Relaxed crystal structures

In2Zr3Te6 (C2/m), relaxed in r2SCAN+rVV10:
{"group": "C2/m", "cell": {"a": 6.933, "b": 12.025, "c": 8.436, "beta": 106}, "sites": [["In", "4g", 0, 0.1657, 0], ["Zr", "2c", 0, 0, 0.5], ["Zr", "4h", 0, 0.331, 0.5], ["Te", "4i", 0.2619, 0, 0.2793], ["Te", "8j", 0.2421, 0.1655, 0.7216]]}

HfZr9In2 (P4/mmm), relaxed in r2SCAN+rVV10:
{"group": "P4/mmm", "cell": {"a": 4.473, "c": 13.45}, "sites": [["Hf", "1a", 0, 0, 0], ["Zr", "1c", 0.5, 0.5, 0], ["Zr", "2e", 0, 0.5, 0.5], ["Zr", "2h", 0.5, 0.5, 0.3378], ["Zr", "4i", 0, 0.5, 0.167], ["In", "2g", 0, 0, 0.3343]]}

Ni6InTe2 (I4mm), relaxed in r2SCAN+rVV10:
{"group": "I4mm", "cell": {"a": 3.742, "c": 19.165}, "sites": [["Ni", "2a", 0, 0, 0], ["Ni", "2a", 0, 0, 0.3067], ["Ni", "4b", 0, 0.5, 0.0941], ["Ni", "4b", 0, 0.5, 0.4041], ["In", "2a", 0, 0, 0.4989], ["Te", "2a", 0, 0, 0.1768], ["Te", "2a", 0, 0, 0.8144]]}

Ni6InTe2 (I-4m2), relaxed in r2SCAN+rVV10:
{"group": "I-4m2", "cell": {"a": 3.785, "c": 19.703}, "sites": [["In", "2a", 0, 0, 0], ["Ni", "2b", 0, 0, 0.5], ["Ni", "2c", 0, 0.5, 0.25], ["Ni", "4f", 0, 0.5, 0.0895], ["Ni", "4f", 0, 0.5, 0.9095], ["Te", "4e", 0, 0, 0.3281]]}

Ni6InTe2 (I4mm), relaxed in LDA:
{"group": "I4mm", "cell": {"a": 3.701, "c": 18.835}, "sites": [["Ni", "2a", 0, 0, 0], ["Ni", "2a", 0, 0, 0.3083], ["Ni", "4b", 0, 0.5, 0.0947], ["Ni", "4b", 0, 0.5, 0.4041], ["In", "2a", 0, 0, 0.4992], ["Te", "2a", 0, 0, 0.1782], ["Te", "2a", 0, 0, 0.8139]]}

Zr2Hg3In3 (Pmmm), relaxed in r2SCAN+rVV10:
{"group": "Pmmm", "cell": {"a": 4.345, "b": 4.397, "c": 8.868}, "sites": [["Zr", "2q", 0, 0, 0.2531], ["Hg", "1b", 0.5, 0, 0], ["Hg", "1e", 0, 0.5, 0], ["Hg", "1g", 0, 0.5, 0.5], ["In", "1d", 0.5, 0, 0.5], ["In", "2t", 0.5, 0.5, 0.245]]}

Zr2Hg3In3 (P4mm), relaxed in r2SCAN+rVV10:
{"group": "P4mm", "cell": {"a": 4.405, "c": 8.772}, "sites": [["Zr", "1a", 0, 0, 0], ["Hg", "1b", 0.5, 0.5, 0.0073], ["Hg", "2c", 0.5, 0, 0.2506], ["Zr", "1a", 0, 0, 0.5113], ["In", "1b", 0.5, 0.5, 0.4949], ["In", "2c", 0.5, 0, 0.7583]]}
